Relaxed structures from a DFT study of dicobalt hexacarbonyl tert-butylacetylene adsorbed on bare NiSi(010), in the setting Pnma, whose b is the shortest axis

They can include metastable forms and reference structures, such as a clean host or a free molecule. Learned potentials proposed many of the starting structures, and made any amorphous part.

A slab (80 Ni and 80 Si atoms), relaxed in rev-vdW-DF2 with the first 64 atoms held:
160
Lattice="15.1925 0 0 -1.3054 15.1363 0 0 0 31.279" pbc="T T F"
Si 0.968 0.356 5.045
Si 8.564 0.356 5.045
Si 4.069 0.995 5.045
Si 11.666 0.995 5.045
Ni 6.34 1.21 5.045
Ni 13.935 1.21 5.045
Ni 0.987 2.635 5.045
Ni 8.583 2.635 5.045
Si 4.44 4.14 5.045
Si 12.036 4.14 5.045
Si -0.054 4.779 5.045
Si 7.541 4.779 5.045
Ni 2.215 4.993 5.045
Ni 9.812 4.993 5.045
Ni 4.459 6.42 5.045
Ni 12.055 6.42 5.045
Si 0.315 7.924 5.045
Si 7.912 7.924 5.045
Si 3.417 8.563 5.045
Si 11.013 8.563 5.045
Ni 5.687 8.777 5.045
Ni 13.284 8.777 5.045
Ni 0.334 10.204 5.045
Ni 7.93 10.204 5.045
Si 3.787 11.708 5.045
Si 11.383 11.708 5.045
Si -0.707 12.347 5.045
Si 6.888 12.347 5.045
Ni 1.562 12.562 5.045
Ni 9.159 12.562 5.045
Ni 3.806 13.988 5.045
Ni 11.402 13.988 5.045
Ni 2.485 1.148 6.734
Ni 10.081 1.148 6.734
Ni 4.728 2.574 6.734
Ni 12.325 2.574 6.734
Si 6.998 2.789 6.734
Si 14.594 2.789 6.734
Si 2.504 3.429 6.734
Si 10.1 3.429 6.734
Ni 5.957 4.932 6.734
Ni 13.553 4.932 6.734
Ni 0.604 6.359 6.734
Ni 8.2 6.359 6.734
Si 2.874 6.574 6.734
Si 10.47 6.574 6.734
Si 5.975 7.212 6.734
Si 13.572 7.212 6.734
Ni 1.832 8.717 6.734
Ni 9.428 8.717 6.734
Ni 4.076 10.143 6.734
Ni 11.672 10.143 6.734
Si 6.346 10.357 6.734
Si 13.942 10.357 6.734
Si 1.851 10.996 6.734
Si 9.447 10.996 6.734
Ni 5.304 12.5 6.734
Ni 12.9 12.5 6.734
Ni -0.048 13.926 6.734
Ni 7.547 13.926 6.734
Si 2.221 14.141 6.734
Si 9.818 14.141 6.734
Si 5.323 14.781 6.734
Si 12.919 14.781 6.734
Si 0.981 0.374 8.411
Si 8.575 0.376 8.408
Si 4.086 1.01 8.411
Si 11.684 1.007 8.408
Ni 6.35 1.219 8.414
Ni 13.947 1.217 8.414
Ni 0.996 2.647 8.413
Ni 8.59 2.648 8.413
Si 4.453 4.157 8.411
Si 12.047 4.16 8.408
Si -0.036 4.791 8.408
Si 7.558 4.794 8.411
Ni 2.227 5.002 8.413
Ni 9.822 5.003 8.413
Ni 4.467 6.431 8.413
Ni 12.062 6.433 8.413
Si 0.326 7.943 8.409
Si 7.925 7.942 8.411
Si 3.435 8.575 8.409
Si 11.03 8.578 8.411
Ni 5.699 8.786 8.413
Ni 13.293 8.787 8.413
Ni 0.341 10.216 8.413
Ni 7.938 10.215 8.413
Si 3.798 11.728 8.409
Si 11.397 11.726 8.411
Si -0.691 12.362 8.411
Si 6.907 12.36 8.409
Ni 1.573 12.571 8.414
Ni 9.17 12.569 8.413
Ni 3.812 14.001 8.413
Ni 11.41 13.999 8.413
Ni 2.509 1.143 10.095
Ni 10.104 1.143 10.088
Ni 4.722 2.598 10.095
Ni 12.319 2.597 10.088
Si 6.99 2.784 10.104
Si 14.586 2.786 10.1
Si 2.5 3.419 10.104
Si 10.098 3.418 10.1
Ni 5.981 4.927 10.095
Ni 13.577 4.927 10.089
Ni 0.597 6.38 10.088
Ni 8.193 6.383 10.095
Si 2.865 6.569 10.101
Si 10.462 6.568 10.104
Si 5.971 7.203 10.104
Si 13.569 7.202 10.101
Ni 1.855 8.711 10.088
Ni 9.453 8.711 10.096
Ni 4.068 10.165 10.088
Ni 11.665 10.167 10.096
Si 6.336 10.354 10.101
Si 13.933 10.351 10.104
Si 1.848 10.986 10.1
Si 9.442 10.987 10.104
Ni 5.327 12.495 10.089
Ni 12.924 12.495 10.095
Ni 7.54 13.949 10.088
Ni -0.056 13.95 10.095
Si 2.212 14.136 10.104
Si 9.807 14.137 10.1
Si 5.319 14.77 10.101
Si 12.914 14.771 10.104
Ni 13.96 1.236 11.65
Ni 8.607 2.664 11.65
Ni 12.078 6.447 11.65
Ni 5.711 8.803 11.65
Ni 0.357 10.231 11.65
Si 0.908 0.404 11.743
Si 8.511 0.394 11.744
Si 4.121 0.939 11.744
Si 11.708 0.946 11.744
Ni 6.372 1.23 11.651
Ni 1.005 2.67 11.651
Si 4.382 4.187 11.744
Si 11.983 4.177 11.745
Si -0.012 4.729 11.746
Si 7.594 4.724 11.743
Ni 2.241 5.018 11.651
Ni 9.844 5.013 11.651
Ni 4.476 6.454 11.651
Si 0.262 7.962 11.744
Si 7.851 7.971 11.743
Si 3.459 8.513 11.744
Si 11.066 8.507 11.743
Ni 13.316 8.797 11.651
Ni 7.947 10.238 11.651
Si 3.734 11.746 11.744
Si 11.323 11.755 11.744
Si -0.655 12.291 11.743
Si 6.931 12.297 11.745
Ni 1.595 12.581 11.651
Ni 9.184 12.588 11.65
Ni 3.829 14.015 11.65
Ni 11.418 14.022 11.651
